Relaxed structures from a DFT study of an adatom of O on free-standing monolayer SnO

They can include metastable forms and reference structures, such as a clean host or a free molecule. Learned potentials proposed many of the starting structures, and made any amorphous part.

A slab (O51Sn50), relaxed in HSE06:
101
Lattice="18.8887 0 0 0 18.8887 0 0 0 18" pbc="T T F"
Sn 16.819 2.107 7.136
Sn 12.938 2.104 7.423
Sn 16.62 16.934 7.36
Sn 2.074 5.745 7.545
Sn 13.126 5.659 7.535
Sn 17.182 5.66 7.486
Sn 16.826 13.059 7.525
Sn 1.753 13.302 7.517
Sn 1.961 16.901 7.542
Sn 2.083 1.863 7.561
Sn 5.562 5.693 7.639
Sn 9.155 5.731 7.597
Sn 13.231 9.24 7.566
Sn 17.065 9.328 7.579
Sn 9.385 9.437 7.59
Sn 1.906 9.57 7.573
Sn 5.609 9.679 7.57
Sn 5.761 13.326 7.607
Sn 5.69 1.672 7.743
Sn 9.332 1.934 7.692
Sn 13.273 13.143 7.658
Sn 9.661 13.21 7.662
Sn 5.86 16.901 7.702
Sn 9.629 16.967 7.72
Sn 13.264 17.196 7.7
O 14.98 2.44 7.995
O 18.517 16.995 8.333
O 16.914 0.374 8.362
O 12.971 0.278 8.489
O 2.103 3.746 8.536
O 17.309 3.693 8.52
O 16.711 15.055 8.45
O 15.26 5.587 8.565
O 11.11 5.752 8.552
O 5.55 7.746 8.599
O 3.695 13.374 8.584
O 0.234 5.676 8.666
O 2.043 7.65 8.679
O 11.301 9.246 8.683
O 15.157 9.217 8.688
O 7.464 9.619 8.73
O 13.238 11.086 8.705
O 16.971 11.177 8.745
O 1.79 11.501 8.715
O 7.743 13.237 8.711
O 18.675 13.258 8.673
O 1.698 15.164 8.731
O 3.867 16.858 8.66
O 5.547 3.601 8.769
O 9.17 3.919 8.782
O 13.226 7.378 8.836
O 17.162 7.465 8.759
O 9.185 7.585 8.802
O 0.085 9.441 8.78
O 3.748 9.704 8.775
O 9.569 11.283 8.782
O 5.657 11.569 8.845
O 13.358 15.099 8.763
O 9.531 18.872 8.818
O 3.718 1.546 8.869
O 0.434 1.75 8.856
O 7.541 1.803 8.945
O 11.117 2.135 8.874
O 13.049 3.965 8.857
O 7.245 5.722 8.925
O 15.072 13.021 8.875
O 11.52 13.129 8.926
O 5.787 15.046 8.944
O 9.683 15.055 8.874
O 7.749 16.882 8.883
O 11.496 17.006 8.924
O 5.783 18.695 8.946
O 3.84 5.703 8.951
O 15.182 17.178 8.994
O 1.769 18.314 9.107
Sn 18.711 18.788 9.329
Sn 15.09 3.732 9.648
Sn 18.626 15.174 9.721
Sn 0.131 3.729 9.788
Sn 11.432 0.176 9.937
Sn 11.148 3.974 9.939
Sn 15.19 7.372 9.868
Sn 0.143 7.53 9.889
Sn 11.225 7.473 9.885
Sn 3.808 7.729 9.919
Sn 7.356 7.691 9.929
Sn 15.094 11.103 9.92
Sn 11.418 11.163 9.936
Sn 7.611 11.416 9.932
Sn 18.832 11.366 9.895
Sn 3.713 11.553 9.894
Sn 3.764 15.077 9.901
Sn 15.129 15.066 9.933
Sn 3.768 3.739 9.955
Sn 7.402 3.787 10.013
Sn 7.752 15.023 10.019
Sn 11.538 15.097 10.032
Sn 3.783 18.628 10.043
Sn 7.69 18.789 10.065
Sn 15.669 0.054 10.167
O 17.583 18.5 10.864

A slab (O51Sn50, charge -1, net moment 1 μB), relaxed in r2SCAN+rVV10:
101
Lattice="18.7767 0 0 0 18.7767 0 0 0 18" pbc="T T F"
Sn 2.033 1.831 7.364
Sn 16.741 1.804 7.366
Sn 1.868 5.494 7.375
Sn 16.871 5.487 7.376
Sn 1.842 9.335 7.378
Sn 16.912 9.355 7.378
Sn 2 16.956 7.379
Sn 16.81 16.95 7.377
Sn 12.953 1.838 7.526
Sn 5.82 1.876 7.524
Sn 5.702 5.684 7.451
Sn 13.083 5.67 7.452
Sn 9.407 5.792 7.501
Sn 5.497 9.423 7.493
Sn 9.396 9.512 7.54
Sn 13.284 9.454 7.491
Sn 1.815 13.33 7.492
Sn 16.98 13.35 7.491
Sn 9.386 1.866 7.581
Sn 9.374 13.03 7.597
Sn 5.493 13.168 7.599
Sn 13.272 13.198 7.597
Sn 5.715 16.808 7.648
Sn 13.042 16.795 7.644
Sn 9.368 16.755 7.665
O 0.017 17.498 7.8
O 18.774 1.875 8.232
O 18.752 5.431 8.537
O 3.769 5.579 8.512
O 14.99 5.565 8.545
O 1.808 7.368 8.507
O 16.928 7.378 8.49
O 1.86 11.251 8.455
O 16.912 11.278 8.451
O 3.964 1.908 8.613
O 14.808 1.86 8.617
O 1.957 3.637 8.6
O 16.792 3.614 8.589
O 5.787 3.844 8.632
O 12.994 3.806 8.617
O 9.4 3.873 8.596
O 13.204 7.543 8.628
O 18.762 9.321 8.551
O 7.391 9.478 8.596
O 11.403 9.501 8.603
O 0.009 13.101 8.569
O 16.733 0.039 8.667
O 2.064 0.066 8.655
O 7.578 5.797 8.677
O 11.231 5.787 8.695
O 5.583 7.528 8.657
O 9.408 7.722 8.73
O 3.619 9.301 8.665
O 15.146 9.337 8.682
O 5.405 11.276 8.714
O 13.369 11.319 8.713
O 7.429 13.011 8.687
O 11.323 13.031 8.673
O 1.727 15.275 8.744
O 9.374 18.705 8.718
O 12.964 18.731 8.699
O 5.799 18.765 8.683
O 7.611 1.917 8.842
O 11.161 1.892 8.843
O 3.566 13.259 8.783
O 15.216 13.297 8.764
O 9.365 14.82 8.804
O 17.083 15.289 8.759
O 3.896 16.918 8.802
O 14.888 16.904 8.764
O 9.386 11.219 8.898
O 5.621 14.93 8.864
O 13.139 14.941 8.886
O 7.555 16.765 8.908
O 11.182 16.755 8.894
Sn 0.014 18.723 9.484
Sn 18.762 3.548 9.664
Sn 18.754 7.383 9.687
Sn 18.774 11.267 9.678
Sn 14.933 3.718 9.76
Sn 3.831 3.752 9.757
Sn 3.661 7.421 9.754
Sn 15.1 7.437 9.754
Sn 7.47 7.632 9.833
Sn 11.335 7.641 9.831
Sn 3.545 11.257 9.821
Sn 15.228 11.295 9.819
Sn 3.864 0.05 9.864
Sn 14.916 0.015 9.862
Sn 7.582 3.879 9.856
Sn 11.21 3.859 9.857
Sn 7.383 11.228 9.893
Sn 11.391 11.252 9.891
Sn 7.486 14.855 9.988
Sn 11.258 14.858 9.986
Sn 3.624 15.104 9.962
Sn 15.16 15.118 9.957
Sn 11.195 18.731 9.959
Sn 7.558 18.75 9.957
Sn 0.02 15.144 10.19
O 0.055 17.109 10.636

A slab (O51Sn50, charge -1, net moment 1 μB), relaxed in r2SCAN+rVV10:
101
Lattice="18.7767 0 0 0 18.7767 0 0 0 18" pbc="T T F"
Sn 16.842 2.031 7.214
Sn 12.965 2.066 7.198
Sn 13.058 5.71 7.333
Sn 9.169 5.779 7.34
Sn 1.797 16.922 7.331
Sn 5.719 1.724 7.402
Sn 1.933 1.769 7.405
Sn 9.364 1.885 7.359
Sn 2.03 5.54 7.399
Sn 5.59 5.633 7.395
Sn 17.026 5.594 7.369
Sn 13.206 9.29 7.396
Sn 17.017 9.254 7.413
Sn 1.894 9.426 7.391
Sn 9.299 9.468 7.375
Sn 5.496 9.566 7.372
Sn 9.512 13.083 7.393
Sn 16.859 13.113 7.425
Sn 5.598 13.246 7.36
Sn 1.703 13.283 7.381
Sn 5.739 16.817 7.373
Sn 9.573 16.804 7.387
Sn 13.201 16.965 7.402
Sn 16.672 16.998 7.361
Sn 13.278 13.034 7.453
O 14.897 2.316 8.038
O 12.866 0.163 8.137
O 16.743 0.247 8.389
O 9.203 3.88 8.408
O 15.056 5.628 8.392
O 11.049 5.81 8.402
O 5.515 7.641 8.43
O 7.561 13.151 8.441
O 3.615 13.316 8.448
O 3.775 16.834 8.399
O 18.581 17.017 8.423
O 0.053 1.849 8.519
O 5.681 3.644 8.475
O 0.196 5.56 8.54
O 2.021 7.479 8.476
O 15.133 9.211 8.534
O 11.246 9.349 8.454
O 7.347 9.57 8.508
O 16.975 11.133 8.529
O 1.782 11.388 8.488
O 16.756 15.079 8.475
O 7.677 16.775 8.512
O 9.51 18.702 8.479
O 3.854 1.704 8.566
O 7.578 1.772 8.623
O 11.111 2.067 8.602
O 2.026 3.636 8.562
O 17.017 3.78 8.569
O 12.936 3.974 8.576
O 17.054 7.386 8.632
O 13.127 7.467 8.646
O 9.177 7.664 8.577
O 0.115 9.313 8.631
O 3.683 9.548 8.647
O 13.255 11.092 8.619
O 9.404 11.252 8.641
O 5.509 11.47 8.589
O 11.403 13.003 8.583
O 9.552 14.904 8.581
O 13.271 14.901 8.571
O 5.678 15.01 8.642
O 1.705 15.161 8.592
O 11.41 16.793 8.624
O 5.755 18.611 8.6
O 1.889 18.672 8.585
O 3.851 5.567 8.69
O 7.342 5.737 8.659
O 15.11 12.997 8.704
O 18.646 13.216 8.656
O 14.942 17.005 8.777
Sn 11.384 0.094 9.628
Sn 14.942 3.755 9.555
Sn 18.568 18.766 9.619
Sn 3.855 3.62 9.742
Sn 0.083 3.681 9.718
Sn 7.481 3.75 9.709
Sn 11.091 3.929 9.669
Sn 0.159 7.413 9.741
Sn 15.08 7.374 9.717
Sn 11.154 7.546 9.688
Sn 3.774 7.56 9.732
Sn 7.338 7.662 9.714
Sn 11.328 11.161 9.742
Sn -0.002 11.27 9.746
Sn 7.452 11.371 9.715
Sn 3.638 11.456 9.714
Sn 7.625 14.959 9.713
Sn 3.684 15.089 9.69
Sn 18.594 15.171 9.736
Sn 3.792 18.63 9.71
Sn 7.665 18.652 9.721
Sn 15.124 11.091 9.766
Sn 11.416 14.936 9.756
Sn 15.034 15.009 9.805
Sn 15.329 18.739 10.04
O 17.086 18.019 10.802

A slab (O51Sn50, charge -1, net moment 1 μB), relaxed in HSE06:
101
Lattice="18.8887 0 0 0 18.8887 0 0 0 18" pbc="T T F"
Sn 13.019 2.081 7.147
Sn 16.936 2.05 7.18
Sn 9.386 1.884 7.315
Sn 17.123 5.615 7.319
Sn 13.109 5.728 7.287
Sn 9.198 5.817 7.298
Sn 13.271 9.332 7.347
Sn 1.904 9.472 7.344
Sn 9.363 9.542 7.339
Sn 5.537 9.649 7.339
Sn 1.686 13.348 7.342
Sn 5.629 13.315 7.327
Sn 5.753 16.881 7.324
Sn 9.63 16.89 7.348
Sn 1.792 17.009 7.3
Sn 5.732 1.729 7.362
Sn 1.957 1.789 7.389
Sn 2.063 5.583 7.359
Sn 5.634 5.686 7.359
Sn 17.099 9.283 7.36
Sn 13.369 13.128 7.416
Sn 9.59 13.17 7.362
Sn 16.95 13.178 7.38
Sn 13.305 17.104 7.393
Sn 16.773 17.121 7.352
O 14.973 2.374 7.926
O 12.924 0.189 8.104
O 9.217 3.897 8.338
O 15.129 5.64 8.331
O 11.079 5.836 8.349
O 3.781 16.883 8.34
O 16.855 0.295 8.389
O 5.72 3.67 8.412
O 2.049 7.524 8.437
O 5.562 7.722 8.382
O 11.317 9.399 8.416
O 1.766 11.442 8.434
O 7.622 13.228 8.385
O 3.604 13.388 8.388
O 16.853 15.164 8.405
O 7.707 16.849 8.447
O 18.664 17.141 8.426
O 9.549 18.787 8.431
O 3.883 1.721 8.55
O 0.113 1.865 8.535
O 2.064 3.691 8.526
O 17.134 3.794 8.514
O 12.977 3.986 8.525
O 0.201 5.603 8.46
O 9.219 7.727 8.519
O 15.202 9.238 8.473
O 7.401 9.664 8.458
O 13.338 11.152 8.544
O 17.061 11.163 8.466
O 11.498 13.097 8.546
O 9.622 14.996 8.546
O 13.381 14.999 8.539
O 1.669 15.237 8.549
O 5.762 18.689 8.523
O 1.935 18.768 8.508
O 7.598 1.754 8.57
O 11.125 2.076 8.554
O 3.905 5.623 8.646
O 7.377 5.788 8.629
O 17.137 7.409 8.576
O 13.185 7.485 8.582
O 0.105 9.339 8.554
O 3.702 9.622 8.588
O 9.489 11.334 8.598
O 5.537 11.558 8.57
O 18.728 13.27 8.617
O 5.704 15.07 8.603
O 11.495 16.891 8.565
O 15.209 13.06 8.657
O 15.071 17.131 8.782
Sn 15.012 3.774 9.474
Sn 18.686 0.009 9.595
Sn 11.421 0.104 9.571
Sn 7.51 3.769 9.645
Sn 11.121 3.944 9.604
Sn 15.152 7.398 9.646
Sn 11.209 7.582 9.624
Sn 3.69 15.155 9.629
Sn 3.81 18.718 9.643
Sn 7.682 18.736 9.647
Sn 0.097 3.728 9.665
Sn 3.894 3.662 9.691
Sn 0.152 7.447 9.668
Sn 3.808 7.621 9.674
Sn 7.386 7.73 9.658
Sn 15.206 11.138 9.694
Sn 11.416 11.233 9.683
Sn 18.866 11.305 9.677
Sn 3.639 11.524 9.654
Sn 7.512 11.455 9.663
Sn 7.67 15.04 9.653
Sn 11.504 15.04 9.704
Sn 18.688 15.236 9.681
Sn 15.141 15.095 9.753
Sn 15.452 18.886 10.043
O 17.216 18.305 10.853

A slab (O51Sn50, charge -2), relaxed in r2SCAN+rVV10:
101
Lattice="18.7767 0 0 0 18.7767 0 0 0 18" pbc="T T F"
Sn 2.056 1.947 7.166
Sn 12.968 1.931 7.169
Sn 16.904 1.932 7.219
Sn 5.718 1.798 7.268
Sn 9.295 1.789 7.269
Sn 16.892 5.463 7.261
Sn 2.042 5.593 7.268
Sn 12.973 5.576 7.266
Sn 5.758 5.784 7.262
Sn 9.27 5.776 7.261
Sn 16.889 9.169 7.322
Sn 1.787 9.315 7.312
Sn 13.227 9.324 7.309
Sn 5.577 9.563 7.284
Sn 9.455 9.567 7.284
Sn 5.507 13.105 7.301
Sn 9.509 13.116 7.302
Sn 5.562 16.706 7.266
Sn 9.442 16.704 7.266
Sn 1.768 16.946 7.329
Sn 13.258 16.95 7.336
Sn 1.635 13.159 7.368
Sn 13.383 13.178 7.368
Sn 16.9 13.173 7.4
Sn 16.905 17.122 7.51
O 0.17 2.168 8.043
O 14.859 2.16 8.034
O 2.196 0.075 8.157
O 12.832 0.07 8.182
O 5.821 3.822 8.252
O 9.199 3.814 8.251
O 0.11 5.509 8.315
O 14.896 5.497 8.321
O 7.518 9.643 8.347
O 7.508 13.081 8.309
O 9.35 7.748 8.428
O 5.685 7.752 8.436
O 3.658 9.453 8.44
O 16.893 11.091 8.381
O 3.542 13.11 8.425
O 11.475 13.131 8.424
O 3.68 16.71 8.417
O 7.498 16.66 8.375
O 11.332 16.711 8.404
O 5.646 18.568 8.366
O 9.358 18.559 8.37
O 7.505 1.736 8.546
O 16.898 3.726 8.537
O 2.188 3.81 8.478
O 12.828 3.785 8.475
O 3.983 5.741 8.452
O 11.042 5.727 8.457
O 16.886 7.252 8.51
O 1.942 7.429 8.484
O 13.072 7.426 8.466
O 15.055 9.178 8.525
O 18.725 9.171 8.518
O 11.367 9.461 8.45
O 1.674 11.204 8.46
O 13.341 11.223 8.452
O 5.552 14.86 8.54
O 9.453 14.869 8.547
O 1.676 14.995 8.545
O 16.905 15.15 8.501
O 4.038 1.913 8.563
O 10.969 1.896 8.568
O 7.515 5.842 8.584
O 5.509 11.344 8.591
O 9.518 11.355 8.587
O 13.347 15.01 8.556
O 16.906 0.352 8.666
O 15.188 13.111 8.685
O 18.61 13.099 8.687
O 0.013 17.059 8.687
O 15.024 17.061 8.688
Sn 0.129 3.64 9.505
Sn 14.89 3.627 9.504
Sn 3.764 18.739 9.54
Sn 11.245 18.729 9.546
Sn 3.991 3.798 9.605
Sn 7.51 3.778 9.574
Sn 11.027 3.782 9.606
Sn 0.027 7.276 9.62
Sn 14.976 7.274 9.619
Sn 3.814 7.571 9.62
Sn 11.212 7.566 9.617
Sn 7.518 7.753 9.619
Sn 3.581 11.283 9.644
Sn 11.441 11.299 9.644
Sn 7.513 11.365 9.628
Sn 7.502 14.888 9.606
Sn 3.608 14.96 9.647
Sn 11.407 14.972 9.648
Sn 7.502 18.565 9.569
Sn 15.126 11.138 9.675
Sn 18.662 11.128 9.676
Sn 15.128 15.103 9.798
Sn 18.679 15.099 9.796
Sn 15.3 18.667 10.105
Sn 18.514 18.666 10.102
O 16.908 17.645 10.834

A slab (O51Sn50, charge -2), relaxed in r2SCAN+rVV10:
101
Lattice="18.7767 0 0 0 18.7767 0 0 0 18" pbc="T T F"
Sn 16.811 16.951 7.105
Sn 16.763 2.114 7.234
Sn 13.259 1.895 7.455
Sn 1.931 5.582 7.474
Sn 13.023 5.809 7.496
Sn 16.915 5.821 7.468
Sn 2.08 9.394 7.486
Sn 16.889 9.462 7.542
Sn 2.033 13.151 7.505
Sn 13.244 16.772 7.527
Sn 1.724 1.694 7.568
Sn 5.526 1.749 7.65
Sn 9.464 1.802 7.587
Sn 5.655 5.435 7.567
Sn 9.367 5.518 7.58
Sn 5.743 9.355 7.558
Sn 9.27 9.422 7.624
Sn 13.026 9.436 7.646
Sn 5.667 13.331 7.644
Sn 1.7 16.832 7.608
Sn 9.458 16.987 7.628
O 16.322 0.094 7.741
Sn 13.149 13.129 7.735
Sn 9.39 13.211 7.655
Sn 16.951 13.18 7.726
Sn 5.579 16.953 7.691
O 0.15 12.664 8.266
O 18.468 17.115 8.299
O 18.546 2.082 8.36
O 13.133 3.902 8.522
O 14.932 5.88 8.521
O 0.124 9.413 8.529
O 15.238 16.59 8.547
O 1.874 3.676 8.595
O 0.093 5.698 8.617
O 5.738 7.336 8.636
O 2.017 7.536 8.637
O 5.708 11.345 8.614
O 13.347 18.691 8.596
O 7.51 1.808 8.675
O 11.481 1.83 8.67
O 15.032 2.084 8.705
O 16.795 4.055 8.651
O 3.763 5.545 8.687
O 9.265 7.452 8.661
O 14.968 9.356 8.677
O 2.189 11.199 8.679
O 11.336 16.972 8.745
O 3.656 1.749 8.807
O 5.574 3.615 8.827
O 9.483 3.601 8.784
O 7.544 5.411 8.763
O 11.179 5.649 8.776
O 12.971 7.6 8.835
O 16.965 7.599 8.752
O 3.986 9.307 8.752
O 11.071 9.417 8.806
O 16.831 11.226 8.819
O 9.267 11.32 8.788
O 7.518 13.292 8.84
O 1.757 14.952 8.776
O 13.073 15.029 8.779
O 9.454 15.104 8.769
O 3.66 16.903 8.792
O 7.597 16.994 8.782
O 9.5 0.075 8.877
O 7.457 9.37 8.903
O 13.068 11.188 8.918
O 11.226 13.116 8.876
O 3.855 13.248 8.853
O 5.667 15.178 8.919
O 1.716 18.71 8.919
O 5.602 18.741 8.922
O 14.909 13.129 8.98
O 17.176 14.577 9.294
Sn 15.27 0.007 9.557
Sn 18.689 3.72 9.708
Sn 11.384 3.721 9.849
Sn 14.978 3.954 9.77
Sn 3.844 7.426 9.841
Sn 0.121 7.557 9.791
Sn 0.153 11.216 9.769
Sn 11.498 0.016 9.884
Sn 7.522 3.595 9.928
Sn 3.632 3.654 9.89
Sn 7.484 7.384 9.906
Sn 11.115 7.513 9.939
Sn 14.999 7.564 9.864
Sn 3.91 11.27 9.895
Sn 7.552 0.028 9.977
Sn 15.016 11.214 10.007
Sn 7.448 11.343 9.952
Sn 11.159 11.263 10.012
Sn 15.23 15.023 10.029
Sn 3.669 15.091 10.01
Sn 7.568 15.149 9.994
Sn 11.307 15.095 9.964
Sn 3.594 18.707 10.03
Sn 18.655 18.269 10.063
Sn 0.262 14.677 10.412
O 0.585 16.59 10.895

A slab (O51Sn50, charge -2), relaxed in HSE06:
101
Lattice="18.8887 0 0 0 18.8887 0 0 0 18" pbc="T T F"
Sn 16.871 17.084 7.063
Sn 16.845 2.123 7.202
Sn 13.328 1.942 7.422
Sn 1.946 5.607 7.419
Sn 17.022 5.849 7.419
Sn 2.085 9.482 7.44
Sn 1.716 1.666 7.531
Sn 9.5 1.859 7.535
Sn 5.637 5.465 7.519
Sn 9.386 5.553 7.538
Sn 13.102 5.861 7.455
Sn 5.754 9.421 7.515
Sn 16.99 9.525 7.493
Sn 2.027 13.261 7.483
Sn 13.298 16.895 7.475
Sn 5.535 1.744 7.596
Sn 9.288 9.452 7.577
Sn 13.105 9.46 7.601
Sn 9.453 13.257 7.598
Sn 5.708 13.423 7.602
Sn 1.664 16.919 7.576
Sn 5.634 17.043 7.643
Sn 9.52 17.107 7.57
O 16.396 0.107 7.719
Sn 13.196 13.191 7.688
Sn 17.053 13.262 7.72
O 0.142 12.746 8.225
O 18.65 2.111 8.291
O 18.533 17.194 8.26
O 1.9 3.664 8.504
O 13.213 3.962 8.483
O 15.032 5.934 8.453
O 0.122 9.499 8.479
O 15.298 16.663 8.485
O 7.529 1.85 8.601
O 11.546 1.883 8.614
O 16.896 4.095 8.616
O 0.122 5.717 8.563
O 5.732 7.377 8.573
O 9.265 7.475 8.621
O 2.019 7.61 8.556
O 15.074 9.385 8.609
O 2.203 11.296 8.635
O 5.733 11.435 8.562
O 13.054 15.122 8.642
O 13.408 18.826 8.554
O 15.105 2.118 8.678
O 7.531 5.423 8.69
O 3.748 5.585 8.656
O 11.225 5.7 8.702
O 17.099 7.636 8.675
O 4 9.386 8.704
O 11.105 9.432 8.727
O 9.3 11.354 8.727
O 9.535 15.179 8.666
O 3.709 16.989 8.711
O 7.686 17.096 8.745
O 11.372 17.118 8.705
O 9.542 0.129 8.794
O 3.657 1.703 8.762
O 5.544 3.62 8.757
O 9.52 3.644 8.752
O 13.048 7.64 8.812
O 16.901 11.307 8.758
O 11.282 13.139 8.83
O 3.881 13.361 8.8
O 7.58 13.367 8.773
O 1.748 15.067 8.773
O 7.462 9.418 8.856
O 13.133 11.193 8.869
O 5.736 15.273 8.879
O 1.703 18.755 8.9
O 5.661 18.84 8.85
O 14.917 13.21 8.965
O 17.245 14.588 9.346
Sn 15.315 0.037 9.513
Sn 18.809 3.743 9.636
Sn 15.068 4.005 9.718
Sn 0.132 7.605 9.713
Sn 0.149 11.288 9.712
Sn 11.535 0.053 9.818
Sn 3.625 3.646 9.821
Sn 11.438 3.774 9.788
Sn 7.479 7.421 9.841
Sn 3.837 7.485 9.774
Sn 15.105 7.608 9.797
Sn 3.933 11.36 9.835
Sn 7.604 0.046 9.899
Sn 7.52 3.62 9.858
Sn 11.16 7.55 9.874
Sn 11.211 11.285 9.942
Sn 15.08 11.275 9.944
Sn 7.485 11.409 9.885
Sn 3.707 15.195 9.946
Sn 7.649 15.233 9.921
Sn 11.353 15.186 9.877
Sn 15.302 15.105 9.982
Sn 18.725 18.342 10.031
Sn 3.616 18.782 9.961
Sn 0.249 14.75 10.426
O 0.417 16.661 10.937

A slab (O51Sn50, charge +2), relaxed in HSE06:
101
Lattice="18.8887 0 0 0 18.8887 0 0 0 18" pbc="T T F"
Sn 16.578 16.725 7.365
Sn 2.296 17.254 7.359
Sn 1.961 1.98 7.78
Sn 16.916 13.109 7.783
O 18.883 16.989 7.865
Sn 13.229 1.9 8.017
Sn 5.935 2.033 8.042
Sn 16.786 1.968 8.008
Sn 2.092 13.116 7.997
Sn 12.942 13.055 8.043
Sn 5.648 13.186 8.009
Sn 12.875 16.756 7.962
Sn 5.999 17.22 7.957
Sn 9.685 2.02 8.101
Sn 5.55 5.502 8.124
Sn 9.58 5.754 8.071
Sn 13.446 5.87 8.138
Sn 5.431 9.215 8.132
Sn 9.297 9.331 8.07
Sn 13.327 9.583 8.126
Sn 9.19 13.067 8.098
Sn 9.437 16.988 8.144
Sn 1.661 5.538 8.225
Sn 17.214 9.547 8.225
Sn 17.002 5.745 8.265
Sn 1.873 9.339 8.26
O 1.715 0.023 8.748
O 2.118 15.568 8.664
O 16.761 18.404 8.677
O 17.162 15.067 8.751
O 14.863 16.605 8.809
O 4.012 17.371 8.806
O 3.767 1.879 8.861
O 15.11 13.21 8.865
O 5.741 15.3 9.004
O 13.132 18.674 9.011
O 13.393 3.853 9.108
O 7.571 5.613 9.084
O 11.305 9.473 9.086
O 5.484 11.232 9.1
O 9.614 0.096 9.211
O 15.057 1.685 9.223
O 7.832 2.094 9.229
O 16.875 3.733 9.246
O 11.591 5.881 9.236
O 7.286 9.204 9.231
O 2.001 11.353 9.236
O 11.043 12.994 9.226
O 3.819 13.398 9.214
O 9.259 14.99 9.209
O 5.904 0.278 9.302
O 1.557 3.425 9.25
O 9.715 3.966 9.292
O 3.508 5.356 9.329
O 5.437 7.25 9.341
O 13.439 7.836 9.344
O 15.367 9.73 9.33
O 9.16 11.121 9.289
O 17.318 11.66 9.251
O 12.972 14.809 9.306
Sn 0.177 15.491 9.324
Sn 18.704 18.484 9.329
O 11.529 1.963 9.357
O 5.677 3.709 9.424
O 1.793 7.427 9.37
O 9.438 7.542 9.355
O 17.083 7.659 9.372
O 13.199 11.378 9.424
O 7.345 13.123 9.352
O 0.57 13.561 9.449
O 11.208 16.826 9.406
O 7.665 17.148 9.403
O 18.305 1.523 9.463
O 18.786 5.566 9.539
O 15.181 5.795 9.541
O 3.695 9.291 9.533
O 0.09 9.521 9.537
Sn 3.839 15.405 10.087
Sn 15.035 18.568 10.095
Sn 3.909 0.111 10.155
Sn 14.966 14.977 10.159
Sn 3.689 3.55 10.401
Sn 7.725 3.887 10.432
Sn 11.556 3.931 10.417
Sn 7.464 7.401 10.415
Sn 11.411 7.685 10.418
Sn 7.318 11.156 10.412
Sn 11.149 11.201 10.431
Sn 15.187 11.537 10.402
Sn 7.447 15.112 10.409
Sn 11.424 18.862 10.414
Sn 7.767 0.183 10.469
Sn 18.717 3.532 10.527
Sn 15.072 3.784 10.476
Sn 3.805 11.303 10.467
Sn 0.163 11.554 10.521
Sn 11.105 14.902 10.469
Sn 3.657 7.32 10.57
Sn 18.883 7.544 10.641
Sn 15.22 7.768 10.573
O 0.001 16.986 10.606

A slab (O51Sn50, charge +2), relaxed in HSE06:
101
Lattice="18.8887 0 0 0 18.8887 0 0 0 18" pbc="T T F"
Sn 2.307 16.738 7.361
Sn 16.581 17.262 7.362
Sn 16.925 1.99 7.783
Sn 1.966 13.121 7.78
O 18.886 17.001 7.86
Sn 5.656 1.911 8.006
Sn 2.098 1.979 7.99
Sn 12.951 2.046 8.035
Sn 5.94 13.068 8.035
Sn 16.792 13.129 7.993
Sn 13.235 13.197 8.006
Sn 6.008 16.77 7.955
Sn 12.882 17.228 7.954
Sn 9.201 2.034 8.091
Sn 13.336 5.518 8.117
Sn 9.305 5.767 8.059
Sn 5.435 5.88 8.124
Sn 13.454 9.228 8.126
Sn 9.583 9.344 8.059
Sn 5.553 9.595 8.116
Sn 9.69 13.077 8.091
Sn 9.446 16.999 8.137
Sn 17.222 5.552 8.224
Sn 1.669 9.56 8.222
Sn 1.878 5.757 8.256
Sn 17.013 9.352 8.258
O 1.724 15.082 8.747
O 16.766 15.579 8.67
O 2.121 18.419 8.67
O 17.161 0.028 8.752
O 4.022 16.621 8.805
O 14.866 17.377 8.808
O 15.116 1.89 8.861
O 3.774 13.224 8.859
O 13.138 15.307 9.002
O 5.752 18.69 9.003
O 5.49 3.865 9.096
O 11.313 5.628 9.075
O 7.574 9.483 9.075
O 13.399 11.243 9.098
O 9.271 0.109 9.202
O 3.825 1.698 9.21
O 11.052 2.107 9.22
O 2.007 3.742 9.23
O 7.292 5.892 9.22
O 11.595 9.217 9.22
O 16.884 11.366 9.233
O 1.569 11.672 9.25
O 7.838 13.005 9.22
O 15.064 13.409 9.212
O 9.621 15.001 9.202
O 12.978 0.29 9.295
O 7.357 1.977 9.345
O 17.32 3.441 9.252
O 9.17 3.98 9.281
O 15.373 5.373 9.326
O 13.446 7.267 9.336
O 9.443 7.555 9.343
O 5.442 7.843 9.331
O 3.516 9.74 9.326
O 9.718 11.13 9.282
O 11.533 13.131 9.345
O 5.911 14.823 9.297
Sn 18.71 15.503 9.321
Sn 0.177 18.496 9.321
O 0.564 1.539 9.431
O 13.207 3.724 9.416
O 17.094 7.44 9.369
O 1.798 7.671 9.365
O 5.682 11.39 9.414
O 18.32 13.572 9.439
O 7.675 16.84 9.399
O 11.217 17.158 9.4
O 0.098 5.575 9.538
O 3.699 5.805 9.527
O 15.191 9.304 9.529
O 18.795 9.535 9.538
Sn 15.04 15.413 10.088
Sn 3.849 18.584 10.088
Sn 14.971 0.121 10.153
Sn 3.918 14.99 10.153
Sn 15.193 3.564 10.398
Sn 7.327 3.945 10.404
Sn 11.159 3.901 10.423
Sn 11.417 7.415 10.406
Sn 7.47 7.695 10.405
Sn 7.73 11.21 10.422
Sn 11.561 11.164 10.405
Sn 3.696 11.548 10.396
Sn 11.431 15.121 10.405
Sn 7.46 18.877 10.405
Sn 11.116 0.197 10.461
Sn 0.169 3.544 10.517
Sn 3.81 3.792 10.462
Sn 15.079 11.316 10.464
Sn 18.722 11.567 10.519
Sn 7.776 14.914 10.462
Sn 15.226 7.334 10.566
Sn 0.003 7.556 10.639
Sn 3.664 7.776 10.564
O 0 17 10.602
